Relaxed structures: P63/mmc MoS2(0001) on R-3m Sr3P2O8(0001)

3 cells of MoS2(0001) on 1 of Sr3P2O8(0001), with [01-10] along [1-210]; the film is strained by −2.5% and −2.5% in the plane and +1.7% along its normal. The learned potential PET-MAD placed the film on the substrate, for up to three pairs of terminations. DFT then relaxed up to 6 Å on each side of the interface, with the rest of the substrate held and the rest of the film rigid, and the same atoms of each slab alone.

The strained slab of P63/mmc MoS2(0001) alone (12 Mo and 24 S atoms), relaxed in r2SCAN+rVV10:
36
Lattice="5.3633 0 0 -2.6816 4.6447 0 0 0 35.84" pbc="T T F"
S 4.477 1.353 6.987
S 1.796 2.901 6.987
S -0.887 4.45 6.987
Mo 0.901 1.352 8.566
Mo 3.582 2.9 8.565
Mo 0.901 4.449 8.566
S 4.475 1.355 10.144
S 1.793 2.903 10.143
S -0.888 4.451 10.143
S 0.9 1.348 13.185
S 3.581 2.896 13.185
S 0.9 4.444 13.185
Mo 4.474 1.347 14.764
Mo 1.792 2.896 14.764
Mo -0.889 4.444 14.764
S 0.899 1.349 16.344
S 3.581 2.897 16.344
S 0.899 4.445 16.344
S 4.471 1.338 19.493
S 1.789 2.886 19.493
S -0.893 4.435 19.493
Mo 0.896 1.337 21.072
Mo 3.578 2.885 21.072
Mo 0.896 4.434 21.072
S 4.472 1.337 22.651
S 1.79 2.885 22.651
S -0.891 4.434 22.651
S 0.895 1.335 25.695
S 3.577 2.884 25.695
S 0.895 4.432 25.695
Mo 4.469 1.334 27.274
Mo 1.788 2.882 27.274
Mo -0.894 4.43 27.274
S 0.895 1.335 28.853
S 3.577 2.884 28.853
S 0.895 4.432 28.853
